Relaxed surfaces of AlMo4S8 (F-43m)

Miller indices refer to the conventional cell with roughly a = 9.7 Å. A slab's termination, or an adsorbate's site, needn't be the most stable one. Unless it was free, the lattice is the bulk crystal's, which may come from another functional.

A (100) slab (3 Al, 12 Mo and 24 S atoms), relaxed in PBEsol:
39
Lattice="6.8323 0 0 0 6.8323 0 0 0 26.8597" pbc="T T F"
S 1.915 0 7.279
S 4.917 0 7.279
S 1.631 3.416 7.264
S 5.201 3.416 7.264
Mo 3.416 1.967 7.761
Mo 3.416 4.865 7.761
Al 0 0 8.496
Mo 1.973 3.416 9.598
Mo 4.859 3.416 9.598
S 0 1.83 9.892
S 0 5.002 9.892
S 3.416 1.604 9.998
S 3.416 5.229 9.998
S 1.842 0 12.131
S 4.99 0 12.131
S 1.558 3.416 12.122
S 5.274 3.416 12.122
Mo 0 1.401 12.438
Mo 0 5.431 12.438
Al 3.416 3.416 13.43
Mo 1.401 0 14.422
Mo 5.431 0 14.422
S 3.416 1.558 14.737
S 0 1.842 14.729
S 0 4.99 14.729
S 3.416 5.274 14.737
S 1.604 3.416 16.862
S 5.229 3.416 16.862
S 1.83 0 16.967
S 5.002 0 16.967
Mo 3.416 1.973 17.261
Mo 3.416 4.859 17.261
Al 0 0 18.364
Mo 1.967 3.416 19.099
Mo 4.865 3.416 19.099
S 3.416 1.631 19.596
S 0 1.915 19.58
S 0 4.917 19.58
S 3.416 5.201 19.596
